Relaxed structures: Fm-3m K2Te(111) on R-3m Bi2Te3(0001)

4 cells of K2Te(111) on 7 of Bi2Te3(0001), with [1-10] along [41-50]; the film is strained by +1.1% and +1.1% in the plane and −0.8% along its normal. The learned potential PET-MAD placed the film on the substrate, for up to three pairs of terminations. DFT then relaxed up to 6 Å on each side of the interface, with the rest of the substrate held and the rest of the film rigid, and the same atoms of each slab alone.

The interface (42 Bi, 32 K and 79 Te atoms), relaxed in r2SCAN+rVV10:
153
Lattice="-2.1966 11.4138 0 -8.7864 -7.6092 0 0 0 61.44" pbc="T T F"
Te -8.779 -7.604 6.751
Te -6.583 -3.8 6.751
Te -8.779 0.005 6.751
Te -4.386 0.005 6.751
Te -6.583 3.81 6.751
Te -2.189 3.81 6.751
Te -4.386 7.614 6.751
Bi -8.78 -2.531 8.459
Bi -4.386 -2.531 8.459
Bi -6.583 1.273 8.459
Bi -2.19 1.273 8.459
Bi -8.78 5.078 8.459
Bi -4.386 5.078 8.459
Bi -2.19 8.882 8.459
Te -8.783 -5.069 10.523
Te -6.586 -1.264 10.523
Te -2.193 -1.264 10.523
Te -8.783 2.54 10.523
Te -4.39 2.54 10.523
Te -6.586 6.345 10.523
Te -2.193 6.345 10.523
Bi -6.59 -3.805 12.559
Bi -8.786 0 12.559
Bi -4.393 0 12.559
Bi 0 0 12.559
Bi -6.59 3.805 12.559
Bi -2.197 3.805 12.559
Bi -4.393 7.609 12.559
Te -8.786 -2.536 14.278
Te -4.393 -2.536 14.278
Te -6.59 1.268 14.278
Te -2.197 1.268 14.278
Te -8.786 5.073 14.278
Te -4.393 5.073 14.278
Te -2.197 8.877 14.278
Te -8.786 -5.073 17.291
Te -6.59 -1.268 17.291
Te -2.197 -1.268 17.291
Te -8.786 2.536 17.291
Te -4.393 2.536 17.291
Te -6.59 6.341 17.291
Te -2.197 6.341 17.291
Bi -6.59 -3.805 19.009
Bi -8.786 0 19.009
Bi -4.393 0 19.009
Bi 0 0 19.009
Bi -6.59 3.805 19.009
Bi -2.197 3.805 19.009
Bi -4.393 7.609 19.009
Te -8.786 -2.536 21.048
Te -4.393 -2.536 21.048
Te -6.59 1.268 21.048
Te -2.197 1.268 21.048
Te -8.786 5.073 21.048
Te -4.393 5.073 21.048
Te -2.197 8.877 21.048
Bi -8.786 -5.073 23.086
Bi -6.59 -1.268 23.086
Bi -2.197 -1.268 23.086
Bi -8.786 2.536 23.086
Bi -4.393 2.536 23.086
Bi -6.59 6.341 23.086
Bi -2.197 6.341 23.086
Te -6.59 -3.805 24.805
Te -8.786 0 24.805
Te -4.393 0 24.805
Te 0 0 24.805
Te -6.59 3.805 24.805
Te -2.197 3.805 24.805
Te -4.393 7.609 24.805
Te -8.786 -2.536 27.818
Te -4.393 -2.536 27.818
Te -6.59 1.268 27.818
Te -2.197 1.268 27.818
Te -8.786 5.073 27.818
Te -4.393 5.073 27.818
Te -2.197 8.877 27.818
Bi -8.786 -5.073 29.537
Bi -6.59 -1.268 29.537
Bi -2.197 -1.268 29.537
Bi -8.786 2.536 29.537
Bi -4.393 2.536 29.537
Bi -6.59 6.341 29.537
Bi -2.197 6.341 29.537
Te -6.576 -3.809 31.582
Te -8.778 0.002 31.591
Te -4.393 -0.002 31.593
Te -0.002 0.011 31.582
Te -6.598 3.799 31.578
Te -2.206 3.798 31.592
Te -4.395 7.621 31.592
Bi -4.417 -2.55 33.639
Bi -8.757 -2.532 33.598
Bi -6.596 1.307 33.637
Bi -2.166 1.255 33.634
Bi -4.416 5.048 33.611
Bi -2.214 8.905 33.613
Bi -8.781 5.073 33.669
Te -2.197 6.335 35.243
Te -6.609 -1.246 35.349
Te -8.767 -5.047 35.37
Te -2.201 -1.286 35.366
Te -8.809 2.538 35.388
Te -4.369 2.539 35.358
Te -6.58 6.32 35.391
K -5.463 -3.055 38.326
K -1.082 0.747 38.33
K -6.564 2.682 38.332
K -2.164 6.48 38.672
Te -4.374 0.128 39.425
Te -8.748 -3.692 39.481
Te -9.852 2.057 39.486
Te -5.478 5.836 39.488
K -7.622 -0.497 40.626
K -3.278 3.262 40.627
K -8.761 5.209 40.644
K -4.396 9.041 40.631
K -8.76 -3.671 42.989
K -4.367 0.134 42.989
K -9.858 2.036 42.989
K -5.465 5.841 42.989
Te -7.664 -0.502 44.139
Te -3.271 3.303 44.139
Te -8.762 5.205 44.139
Te -4.369 9.01 44.139
K -5.468 -3.039 45.291
K -1.075 0.766 45.291
K -6.566 2.668 45.291
K -2.173 6.473 45.291
K -7.662 -0.5 47.648
K -3.269 3.305 47.648
K -8.76 5.207 47.648
K -4.367 9.012 47.648
Te -5.467 -3.038 48.798
Te -1.074 0.766 48.798
Te -6.566 2.669 48.798
Te -2.172 6.473 48.798
K -8.763 -3.673 49.95
K -4.37 0.132 49.95
K -9.861 2.034 49.95
K -5.468 5.839 49.95
K -5.457 -3.027 52.291
K -1.064 0.778 52.291
K -6.556 2.68 52.291
K -2.163 6.485 52.291
Te -8.763 -3.671 53.484
Te -4.37 0.133 53.484
Te -9.861 2.036 53.484
Te -5.468 5.84 53.484
K -7.666 -0.499 54.558
K -3.273 3.305 54.558
K -8.764 5.208 54.558
K -4.371 9.012 54.558

The strained slab of Fm-3m K2Te(111) alone (32 K and 16 Te atoms), relaxed in r2SCAN+rVV10:
48
Lattice="-2.1966 11.4138 0 -8.7864 -7.6092 0 0 0 30.24" pbc="T T F"
K -5.477 -3.023 7.058
K -1.085 0.778 7.057
K -6.573 2.684 7.052
K -2.184 6.489 7.052
Te -8.771 -3.659 8.102
Te -4.376 0.144 8.102
Te -9.866 2.047 8.099
Te -5.475 5.849 8.104
K -7.67 -0.49 9.282
K -3.277 3.314 9.288
K -8.769 5.222 9.282
K -4.369 9.017 9.283
K -8.764 -3.662 11.62
K -4.37 0.143 11.62
K -9.862 2.045 11.62
K -5.469 5.85 11.62
Te -7.667 -0.493 12.769
Te -3.274 3.312 12.769
Te -8.765 5.214 12.769
Te -4.372 9.019 12.769
K -5.471 -3.03 13.922
K -1.078 0.775 13.922
K -6.57 2.677 13.922
K -2.176 6.482 13.922
K -7.665 -0.491 16.278
K -3.272 3.314 16.278
K -8.764 5.216 16.278
K -4.37 9.021 16.278
Te -5.471 -3.029 17.428
Te -1.077 0.775 17.428
Te -6.569 2.678 17.428
Te -2.176 6.482 17.428
K -8.766 -3.664 18.581
K -4.373 0.141 18.581
K -9.864 2.043 18.581
K -5.471 5.848 18.581
K -5.461 -3.018 20.921
K -1.068 0.787 20.921
K -6.559 2.689 20.921
K -2.166 6.494 20.921
Te -8.766 -3.662 22.115
Te -4.373 0.142 22.115
Te -9.864 2.045 22.115
Te -5.471 5.849 22.115
K -7.669 -0.49 23.188
K -3.276 3.314 23.188
K -8.768 5.217 23.188
K -4.374 9.021 23.188
